Relaxed structures: Fm-3m ThN(100) on Fm-3m CaO(100)

4 cells of ThN(100) on 5 of CaO(100), with [01-1] along [01-3]; the film is strained by +3.8% and +3.8% in the plane and −2.3% along its normal. The learned potential PET-MAD placed the film on the substrate, for up to three pairs of terminations. DFT then relaxed up to 6 Å on each side of the interface, with the rest of the substrate held and the rest of the film rigid, and the same atoms of each slab alone.

The interface (40 Ca, 20 N, 40 O and 20 Th atoms), relaxed in r2SCAN+rVV10:
120
Lattice="3.3892 6.7783 0 -6.7783 3.3892 0 0 0 43.2" pbc="T T F"
Ca -1.694 1.692 6.969
O -3.39 3.386 7
O -0.001 3.386 7
Ca -5.083 5.081 6.969
Ca -1.694 5.081 6.969
Ca 1.696 5.081 6.969
O -3.39 6.775 7
O -0.001 6.775 7
O 3.389 6.775 7
Ca -1.694 8.47 6.969
O -1.695 1.694 9.345
Ca -6.778 3.388 9.335
Ca -3.389 3.388 9.335
Ca 0.001 3.388 9.335
O -5.085 5.084 9.345
O -1.695 5.084 9.345
O 1.694 5.084 9.345
Ca -3.389 6.777 9.335
Ca 0.001 6.777 9.335
O -1.695 8.473 9.345
O 0 0 11.727
Ca -1.695 1.695 11.727
O -3.389 3.389 11.727
O 0 3.389 11.727
Ca -5.084 5.084 11.727
Ca -1.695 5.084 11.727
Ca 1.695 5.084 11.727
O -3.389 6.778 11.727
O 0 6.778 11.727
Ca -1.695 8.473 11.727
Ca 0 0 14.123
O -1.695 1.695 14.123
Ca -3.389 3.389 14.123
Ca 0 3.389 14.123
O -5.084 5.084 14.123
O -1.695 5.084 14.123
O 1.695 5.084 14.123
Ca -3.389 6.778 14.123
Ca 0 6.778 14.123
O -1.695 8.473 14.123
O 0 0 16.52
Ca -1.695 1.695 16.52
O -3.389 3.389 16.52
O 0 3.389 16.52
Ca -5.084 5.084 16.52
Ca -1.695 5.084 16.52
Ca 1.695 5.084 16.52
O -3.389 6.778 16.52
O 0 6.778 16.52
Ca -1.695 8.473 16.52
Ca 0 0 18.916
O -1.695 1.695 18.916
Ca -3.389 3.389 18.916
Ca 0 3.389 18.916
O -5.084 5.084 18.916
O -1.695 5.084 18.916
O 1.695 5.084 18.916
Ca -3.389 6.778 18.916
Ca 0 6.778 18.916
O -1.695 8.473 18.916
Ca -1.708 1.718 21.32
O -3.379 3.429 21.301
O -0.014 3.385 21.332
Ca 1.685 5.049 21.3
Ca -5.109 5.088 21.316
Ca -1.674 5.082 21.313
O -3.389 6.748 21.31
O 0.036 6.759 21.304
O 3.357 6.783 21.288
Ca -1.668 8.47 21.266
O -1.673 8.491 23.494
Ca -3.291 6.8 23.641
Ca -3.421 10.069 23.584
Ca -3.473 3.455 23.692
O -5.219 5.008 23.748
O 1.785 4.973 23.714
Ca 0.06 6.791 23.698
O -1.784 1.751 23.787
Ca -0.028 3.374 23.811
O -1.638 5.167 23.786
N -3.432 3.932 26.165
N 0.6 6.437 26.164
Th -2.364 1.935 26.406
N -0.168 3.214 26.396
Th -5.591 4.598 26.351
Th 2.125 4.603 26.442
Th -1.482 5.528 26.44
N -2.416 7.671 26.66
N -2.753 2.281 28.889
N -1.116 5.723 28.931
Th -1.974 8.274 28.896
Th -0.159 3.166 28.983
N -6.004 4.06 28.961
Th -3.577 4.763 29.026
Th 1.392 6.585 29.031
N -4.498 7.587 28.994
Th -2.758 2.33 31.457
N -0.217 3.175 31.457
Th -6.147 4.025 31.457
N -3.606 4.87 31.457
Th -1.063 5.719 31.457
N 1.478 6.564 31.457
Th -4.452 7.414 31.457
N -1.912 8.259 31.457
Th -0.211 3.177 33.907
Th -3.601 4.872 33.907
Th 1.483 6.566 33.907
Th -1.906 8.261 33.907
N -2.757 2.328 34.052
N -6.146 4.023 34.052
N -1.062 5.717 34.052
N -4.452 7.412 34.052
N -0.211 3.172 36.298
N -3.6 4.867 36.298
N 1.484 6.561 36.298
N -1.905 8.256 36.298
Th -2.754 2.329 36.36
Th -6.143 4.024 36.36
Th -1.06 5.719 36.36
Th -4.449 7.413 36.36

The strained slab of Fm-3m ThN(100) alone (20 N and 20 Th atoms), relaxed in r2SCAN+rVV10:
40
Lattice="3.3892 6.7783 0 -6.7783 3.3892 0 0 0 23.04" pbc="T T F"
Th -1.101 5.648 6.548
Th -4.458 7.407 6.548
Th -2.7 2.442 6.561
N -0.445 3.322 6.55
Th -6.244 3.832 6.561
N -3.354 4.776 6.553
N 1.667 6.344 6.55
N -2.205 8.277 6.553
N -2.782 2.286 8.938
N -6.165 3.989 8.938
N -1.075 5.701 8.91
N -4.484 7.353 8.91
Th -0.227 3.114 9.041
Th -3.651 4.826 9.041
Th 1.447 6.55 9.04
Th -1.907 8.227 9.041
Th -2.779 2.291 11.526
N -0.238 3.136 11.527
Th -6.168 3.985 11.526
N -3.627 4.83 11.527
Th -1.084 5.68 11.526
N 1.456 6.525 11.527
Th -4.474 7.375 11.526
N -1.933 8.22 11.527
Th -0.233 3.138 13.976
Th -3.622 4.832 13.976
Th 1.462 6.527 13.976
Th -1.927 8.222 13.976
N -2.778 2.289 14.121
N -6.168 3.983 14.121
N -1.084 5.678 14.121
N -4.473 7.372 14.121
Th -2.775 2.29 16.43
N -0.232 3.133 16.368
Th -6.165 3.985 16.43
N -3.621 4.827 16.368
Th -1.081 5.679 16.43
N 1.463 6.522 16.368
Th -4.47 7.374 16.43
N -1.926 8.217 16.368
